Relaxed structures from a DFT study of interstitial H near the interface of nitrided SiO2 on the polar faces of 4H-SiC

They can include metastable forms and reference structures, such as a clean host or a free molecule. Learned potentials proposed many of the starting structures, and made any amorphous part.

A periodic cell (C166H7N26O124Si244, charge +1), relaxed in HSE06:
567
Lattice="10.6704 11.089 0 -11.524 11.089 0 -0.4669 -0.38 26.8402" pbc="T T T"
C -3.535 11.79 0.56
C 7.562 11.79 0.563
C 3.287 7.293 0.707
C 0.204 7.945 0.697
C -9.494 13.151 0.732
C 1.604 13.151 0.733
C 2.861 18.382 0.705
C -0.223 19.036 0.692
C -0.968 2.94 0.822
C -4.761 6.518 0.768
C -1.395 14.029 0.82
C -5.188 17.607 0.765
C 1.214 5.06 0.888
N -2.724 8.787 0.915
N 8.372 8.789 0.913
N -5.692 9.568 0.896
N 5.404 9.568 0.897
N -0.553 10.97 0.924
N 10.543 10.972 0.922
C 0.788 16.15 0.885
N -1.851 5.824 1.036
N -8.648 10.251 0.966
N 2.45 10.25 0.969
N -6.518 12.467 0.951
N 4.58 12.467 0.953
N -4.431 14.698 0.995
N 6.668 14.698 0.999
N -7.332 15.375 1
N 3.767 15.374 1.001
N -2.278 16.914 1.032
Si -6.071 7.856 1.303
Si 5.025 7.856 1.303
Si 1.99 8.55 1.349
Si -1.052 9.288 1.315
Si -3.995 10.009 1.275
Si 7.102 10.009 1.276
Si -1.796 12.224 1.325
Si 9.302 12.224 1.328
Si 1.564 19.641 1.346
Si -1.479 20.378 1.312
Si 0.765 3.333 1.444
Si 2.944 5.518 1.445
Si -3.052 7.077 1.424
Si -6.959 10.76 1.385
Si 4.138 10.759 1.386
Si -9.947 11.415 1.377
Si 1.15 11.414 1.377
Si -4.843 12.992 1.367
Si 6.256 12.992 1.37
Si -7.766 13.679 1.383
Si 3.333 13.679 1.383
Si 0.338 14.423 1.44
Si -2.751 15.226 1.448
Si 2.519 16.609 1.442
Si -3.48 18.168 1.42
Si -2.322 4.137 1.454
Si -0.162 6.25 1.487
Si -5.684 15.868 1.454
Si 5.416 15.868 1.456
Si -0.59 17.341 1.48
C -6.106 7.775 3.216
C 4.99 7.776 3.217
C 1.989 8.499 3.247
C -0.973 9.24 3.227
C -3.97 10.031 3.203
C 7.126 10.032 3.204
C -1.843 12.223 3.229
C 9.255 12.224 3.231
C 1.563 19.588 3.243
C -1.401 20.33 3.224
C 0.745 3.335 3.31
C -2.268 4.089 3.32
C 2.88 5.567 3.312
C -0.122 6.289 3.338
C -3.121 7.059 3.298
C -6.957 10.735 3.269
C 4.139 10.735 3.272
C -9.948 11.47 3.266
C 1.149 11.47 3.268
C -4.816 12.946 3.258
C 6.282 12.947 3.262
C -7.813 13.682 3.277
C 3.285 13.682 3.279
C 0.317 14.425 3.308
C -2.697 15.179 3.314
C -5.671 15.92 3.318
C 5.428 15.919 3.322
C 2.454 16.657 3.31
C -0.549 17.381 3.331
C -3.55 18.149 3.294
Si 0.298 1.606 3.897
Si 2.451 3.831 3.925
Si -0.551 4.562 3.936
Si -3.542 5.331 3.936
Si 4.58 6.066 3.917
Si 1.588 6.788 3.921
Si -1.41 7.54 3.918
Si -4.401 8.3 3.872
Si 6.695 8.301 3.872
Si -7.39 9.008 3.875
Si 3.706 9.007 3.877
Si 0.719 9.74 3.883
Si -2.262 10.487 3.856
Si 8.835 10.489 3.857
Si -5.25 11.231 3.89
Si 5.847 11.231 3.893
Si -8.24 11.961 3.904
Si 2.858 11.961 3.903
Si -0.132 12.695 3.889
Si -3.121 13.443 3.898
Si 7.979 13.443 3.903
Si -6.1 14.18 3.909
Si 4.999 14.181 3.91
Si 2.025 14.923 3.917
Si -0.983 15.655 3.923
Si -3.972 16.421 3.93
Si 4.155 17.155 3.916
Si 1.161 17.88 3.916
Si -1.839 18.632 3.912
Si 0.293 20.83 3.883
C 0.297 1.609 5.788
C 2.445 3.837 5.808
C -0.551 4.571 5.814
C -3.542 5.326 5.816
C 4.576 6.067 5.803
C 1.584 6.794 5.811
C -1.412 7.539 5.805
C -4.405 8.284 5.78
C 6.69 8.286 5.78
C -7.389 9.005 5.782
C 3.706 9.007 5.786
C 0.723 9.738 5.785
C -2.264 10.48 5.763
C 8.832 10.483 5.763
C -5.251 11.228 5.79
C 5.844 11.23 5.795
C -8.236 11.964 5.797
C 2.859 11.966 5.801
C -0.133 12.7 5.784
C -3.116 13.441 5.791
C 7.981 13.442 5.796
C -6.094 14.185 5.797
C 5.003 14.186 5.802
C 2.016 14.929 5.804
C -0.986 15.667 5.803
C -3.973 16.418 5.809
C 4.152 17.155 5.803
C 1.158 17.883 5.805
C -1.842 18.632 5.798
C 0.297 20.827 5.78
Si 0.734 3.336 6.414
Si -2.266 4.085 6.412
Si 2.873 5.565 6.42
Si -0.131 6.305 6.416
Si -3.121 7.052 6.424
Si -6.104 7.788 6.421
Si 4.991 7.786 6.423
Si 2.005 8.514 6.427
Si -0.984 9.259 6.417
Si -3.972 9.999 6.409
Si 7.126 10.001 6.411
Si -6.959 10.731 6.415
Si 4.138 10.73 6.418
Si -9.945 11.461 6.401
Si 1.147 11.46 6.389
Si -1.842 12.197 6.391
Si 9.261 12.2 6.398
Si -4.822 12.949 6.417
Si 6.279 12.95 6.421
Si -7.799 13.691 6.415
Si 3.3 13.696 6.402
Si 0.295 14.437 6.377
Si -2.701 15.177 6.401
Si -5.677 15.915 6.423
Si 5.424 15.917 6.427
Si 2.449 16.66 6.413
Si -0.56 17.403 6.404
Si -3.55 18.143 6.418
Si 1.579 19.607 6.423
Si -1.41 20.351 6.412
C -1.411 1.106 8.277
C 0.735 3.338 8.295
C -2.272 4.09 8.285
C -5.252 4.822 8.318
C 2.876 5.566 8.299
C -0.135 6.311 8.293
C -3.116 7.046 8.318
C -6.105 7.779 8.313
C 4.989 7.782 8.315
C -9.093 8.514 8.321
C 2 8.517 8.328
C -0.978 9.264 8.314
C -3.972 9.994 8.305
C 7.122 9.997 8.306
C -6.959 10.727 8.313
C 4.133 10.733 8.322
C -9.942 11.455 8.281
C 1.147 11.474 8.288
C -1.839 12.191 8.274
C -4.821 12.952 8.307
C 6.273 12.956 8.313
C -7.792 13.694 8.293
C 3.289 13.704 8.3
C 0.275 14.459 8.274
C -2.708 15.184 8.274
C -5.681 15.914 8.311
C 2.452 16.657 8.294
C -0.566 17.409 8.281
C -3.547 18.138 8.312
C -1.408 20.354 8.306
Si 1.556 13.224 8.748
Si -1.461 13.927 8.847
Si -1.004 2.838 8.867
Si -3.964 3.596 8.941
Si 1.163 5.096 8.892
Si -1.829 5.805 8.936
Si -4.824 6.55 8.947
Si -2.687 8.772 8.942
Si 8.411 8.775 8.938
Si -5.679 9.496 8.947
Si -11.641 10.986 8.934
Si -0.553 10.984 8.941
Si -3.545 11.717 8.932
Si 7.559 11.719 8.936
Si -6.53 12.455 8.938
Si 4.573 12.458 8.943
Si -9.489 13.167 8.887
Si -4.402 14.683 8.93
Si -7.382 15.417 8.949
Si 0.735 16.215 8.872
Si -2.261 16.899 8.924
Si -5.254 17.637 8.943
Si -0.137 19.12 8.945
Si -7.808 7.287 8.955
Si 3.287 7.279 8.96
Si 0.288 8.02 8.957
Si 5.419 9.496 8.951
Si -8.668 10.238 8.953
Si 2.427 10.231 8.957
Si 3.718 15.429 8.954
H 2.299 12.423 10.167
C -1.009 2.832 10.715
C -9.475 13.153 10.746
C -1.433 13.912 10.693
C 0.75 16.187 10.73
C -3.955 3.596 10.834
C 1.168 5.106 10.752
C -1.823 5.798 10.837
C -4.818 6.545 10.842
C -2.683 8.777 10.835
C -5.682 9.482 10.846
C -11.629 10.988 10.838
C -3.535 11.72 10.828
C 7.566 11.719 10.832
C -6.53 12.453 10.831
C 4.57 12.458 10.847
C 1.69 13.089 10.802
C -4.382 14.683 10.822
C -2.248 16.886 10.823
C -5.247 17.632 10.838
C -3.108 19.866 10.83
C -7.816 7.269 10.86
C 3.282 7.266 10.865
C 0.28 8.014 10.865
C 5.413 9.484 10.851
C -8.672 10.227 10.863
C 2.419 10.227 10.882
C -0.538 10.985 10.851
C -7.373 15.415 10.856
C 3.728 15.423 10.866
C -0.144 19.102 10.852
Si 0.736 3.331 11.142
Si 0.288 14.435 11.095
Si -1.382 1.141 11.436
Si -2.224 4.061 11.44
Si -3.103 7.045 11.438
Si -1.822 12.224 11.436
Si -4.825 12.96 11.436
Si 6.289 12.96 11.447
Si -2.66 15.152 11.423
Si -3.532 18.135 11.43
Si -5.216 4.827 11.486
Si 2.847 5.535 11.492
Si -0.118 6.269 11.493
Si 4.988 7.747 11.496
Si -6.109 7.751 11.494
Si -9.111 8.495 11.483
Si 1.986 8.479 11.494
Si -0.984 9.266 11.484
Si -3.979 9.997 11.454
Si 7.123 9.997 11.455
Si -6.956 10.725 11.46
Si 4.146 10.72 11.479
Si -9.931 11.482 11.502
Si -7.818 13.687 11.46
Si 3.349 13.721 11.534
Si -5.656 15.909 11.476
Si 2.425 16.636 11.491
Si -0.547 17.366 11.476
Si -1.404 20.367 11.472
Si 1.132 11.411 11.592
C 0.357 14.368 12.816
C 0.739 3.324 12.864
C -1.362 1.165 13.332
C -3.094 7.056 13.301
C -3.985 10.007 13.338
C 7.114 10.004 13.339
C -6.957 10.708 13.348
C -1.792 12.255 13.327
C -4.836 12.971 13.303
C 6.266 12.969 13.314
C -2.607 15.128 13.331
C -3.518 18.141 13.291
C -2.187 4.045 13.356
C -5.183 4.828 13.398
C 2.83 5.495 13.427
C -0.124 6.245 13.445
C -6.126 7.716 13.414
C 4.974 7.715 13.415
C -9.127 8.479 13.365
C 1.971 8.475 13.377
C -0.982 9.306 13.391
C 4.142 10.706 13.364
C -7.831 13.697 13.366
C 3.282 13.7 13.408
C -5.609 15.915 13.388
C 2.401 16.585 13.421
C -0.544 17.327 13.419
C -1.406 20.394 13.378
C -9.928 11.501 13.487
C 1.168 11.487 13.53
Si -0.784 15.457 13.84
Si 0.365 1.835 13.888
Si -2.677 2.352 13.926
Si 2.216 3.729 13.881
Si -0.367 4.375 13.896
Si -3.422 5.329 13.925
Si -7.412 8.979 13.924
Si 3.687 8.97 13.936
Si -2.294 10.549 13.945
Si 8.809 10.548 13.941
Si -5.267 11.249 13.943
Si -0.067 12.916 13.882
Si -3.115 13.442 13.915
Si 1.797 14.822 13.873
Si -3.847 16.414 13.911
Si -1.84 18.664 13.947
Si -1.416 7.574 13.962
Si -4.395 8.261 13.968
Si 6.707 8.257 13.966
Si 5.839 11.245 13.952
Si -8.185 11.975 14.001
Si 2.923 11.968 14.029
Si -6.099 14.213 13.988
Si 5.023 14.217 14.015
Si -6.54 5.957 14.057
Si 4.559 5.953 14.054
Si 1.571 6.72 14.09
Si -10.375 9.739 14.063
Si 0.718 9.717 14.091
Si 1.144 17.818 14.077
C 0.306 14.39 15.134
C 0.741 3.292 15.178
H 6.724 8.25 15.445
H -4.382 8.259 15.447
O -3.132 5.45 15.536
O -7.611 8.937 15.544
O -3.541 16.528 15.519
O -2.695 2.184 15.562
O 3.484 8.93 15.555
O -2.545 10.745 15.574
O 8.557 10.733 15.574
O -7.879 12.057 15.621
O 3.228 12.059 15.645
O -3.127 13.282 15.551
O 4.556 5.669 15.691
N -1.588 7.771 15.672
N -5.219 11.506 15.681
N 5.885 11.5 15.69
N -6.146 14.192 15.746
O 4.119 16.748 15.692
N -2.005 18.855 15.657
N 0.739 9.411 15.825
N 4.972 14.191 15.767
N 0.313 20.51 15.804
N 1.635 6.783 15.867
N 1.209 17.879 15.851
Si 7.508 11.839 16.192
Si -3.6 11.851 16.186
H 0.267 14.382 16.221
H 0.726 3.262 16.266
Si -8.965 8.433 16.282
Si 2.134 8.422 16.298
Si -6.466 12.556 16.288
Si 4.649 12.554 16.305
Si -2.1 6.313 16.435
Si -2.518 17.398 16.421
O -0.73 5.436 16.695
Si -0.617 8.764 16.707
Si -6.504 15.581 16.733
Si 4.594 15.583 16.744
O -1.146 16.524 16.685
Si -1.039 19.86 16.689
Si 0.614 6.246 17.185
Si 0.193 17.343 17.175
O -4.971 5.186 17.713
O 0.032 7.671 17.725
O -5.389 16.264 17.7
O -3.289 17.848 17.735
O -0.392 18.767 17.711
O -2.864 6.763 17.753
O -8.511 8.423 17.807
O 2.587 8.421 17.822
O -1.316 9.687 17.831
O -3.607 11.969 17.762
O 7.496 11.953 17.769
O -7.591 15.018 17.837
O 3.505 15.012 17.841
O -1.733 20.782 17.82
O -6.619 12.606 17.901
O 4.494 12.606 17.917
Si -4.211 6.352 18.531
Si -4.632 17.432 18.516
O 1.157 5.648 18.613
O 0.736 16.745 18.603
O -5.122 7.68 18.695
O 5.979 7.67 18.69
O 0.272 0.661 18.83
O -0.132 11.735 18.82
Si -7.527 13.671 18.752
Si 3.578 13.669 18.761
O -9.011 13.072 18.945
O 2.099 13.063 18.953
Si -1.076 10.474 19.219
Si -1.506 21.558 19.216
Si -8.631 8.857 19.343
O -5.06 10.341 19.303
O 6.026 10.332 19.305
Si -3.897 11.475 19.264
Si 7.198 11.457 19.268
Si 2.472 8.845 19.361
O -9.035 10.419 19.355
O 2.081 10.412 19.386
Si -9.805 11.83 19.56
Si 1.305 11.821 19.568
Si -5.559 8.846 19.732
Si 5.543 8.831 19.734
O -2.516 10.847 19.769
O 8.57 10.809 19.77
O -3.651 5.81 19.936
O -4.069 16.892 19.921
Si 0.684 6.369 20.032
O -7.149 8.785 19.965
O 3.955 8.757 19.98
Si 0.262 17.464 20.024
O -0.952 6.202 20.125
O 1.431 7.83 20.087
O -4.11 12.815 20.132
O 6.995 12.799 20.138
O -1.372 17.291 20.12
O 1.007 18.925 20.075
O -6.913 13.868 20.223
O 4.19 13.877 20.23
O -0.376 9.827 20.567
O -0.798 20.912 20.561
Si -2.711 16.595 20.749
O -2.171 3.874 20.845
Si -2.288 5.502 20.753
O -2.597 14.968 20.857
O -4.887 8.47 21.142
O 6.228 8.461 21.14
O -10.096 11.959 21.16
O 0.996 11.963 21.164
Si -3.177 2.695 21.333
Si -3.611 13.792 21.333
O 1.19 5.662 21.402
O 0.772 16.759 21.395
Si -6.4 13.697 21.742
Si 4.704 13.698 21.749
Si -10.882 10.69 21.827
Si 0.211 10.694 21.832
O -4.983 14.472 21.882
O 6.124 14.465 21.886
O -2.524 6.094 22.228
O -3.473 10.411 22.158
O 7.618 10.417 22.166
O -6.081 12.164 22.175
O 5.016 12.162 22.174
O -2.954 17.203 22.216
O -2.453 1.834 22.5
Si -4.478 9.206 22.501
Si 6.619 9.205 22.501
O -2.893 12.923 22.499
O -0.565 0.066 22.769
O -9.834 9.93 22.801
O 1.259 9.932 22.805
O -0.994 11.166 22.773
O -7.533 14.208 22.757
O 3.574 14.209 22.765
Si 1.294 5.777 23.006
Si -2.553 11.422 23.002
Si 8.55 11.421 23.006
Si 0.872 16.867 23
O -5.753 9.818 23.271
O 5.334 9.811 23.259
O -3.748 8.144 23.425
O 7.348 8.15 23.436
O 1.841 4.367 23.538
Si -3.362 6.594 23.493
O 2.339 6.916 23.463
Si 4.865 11.321 23.548
O 1.418 15.455 23.529
Si -3.788 17.688 23.489
O 1.916 18.004 23.462
Si -6.231 11.327 23.55
O -4.696 5.701 23.691
O -5.122 16.792 23.687
O -0.09 6.11 23.759
O -0.514 17.197 23.752
O -7.79 11.3 23.887
O 3.307 11.3 23.888
Si 3.191 3.662 24.038
Si 2.765 14.753 24.04
Si -9.061 10.364 24.163
Si 2.037 10.363 24.165
O -2.904 11.106 24.568
O 8.203 11.107 24.573
O -6.513 7.32 24.696
O 4.582 7.318 24.693
O 4.2 4.683 24.782
Si -5.805 5.867 24.841
Si 5.293 5.866 24.837
O -2.455 6.537 24.809
Si -8.108 7.526 24.8
Si 2.987 7.525 24.801
O 5.722 11.948 24.793
O -5.38 11.96 24.796
O 3.769 15.776 24.787
O -2.878 17.621 24.803
O -8.544 9.055 24.933
O 2.554 9.055 24.934
Si -0.971 6.049 25.112
O -10.008 11.232 25.134
O 1.091 11.232 25.138
O -8.873 13.632 25.076
O 2.223 13.635 25.077
Si -1.394 17.137 25.106
O -0.047 2.172 25.235
O -0.472 13.259 25.235
O -2.82 2.362 25.372
O -3.244 13.452 25.369
O -1.123 4.473 25.495
Si -3.917 11.954 25.521
Si 7.183 11.951 25.523
O -1.544 15.562 25.492
Si 1.431 1.661 25.692
Si 1.005 12.75 25.692
Si -1.36 2.913 25.844
Si -1.785 14.002 25.841
O 2.54 6.718 26.145
O -0.299 7.139 26.147
O 2.115 17.807 26.143
O -0.725 18.229 26.142
O -4.991 5.875 26.23
O -5.418 16.965 26.227
H 0.789 4.686 26.639
H 0.361 15.775 26.636
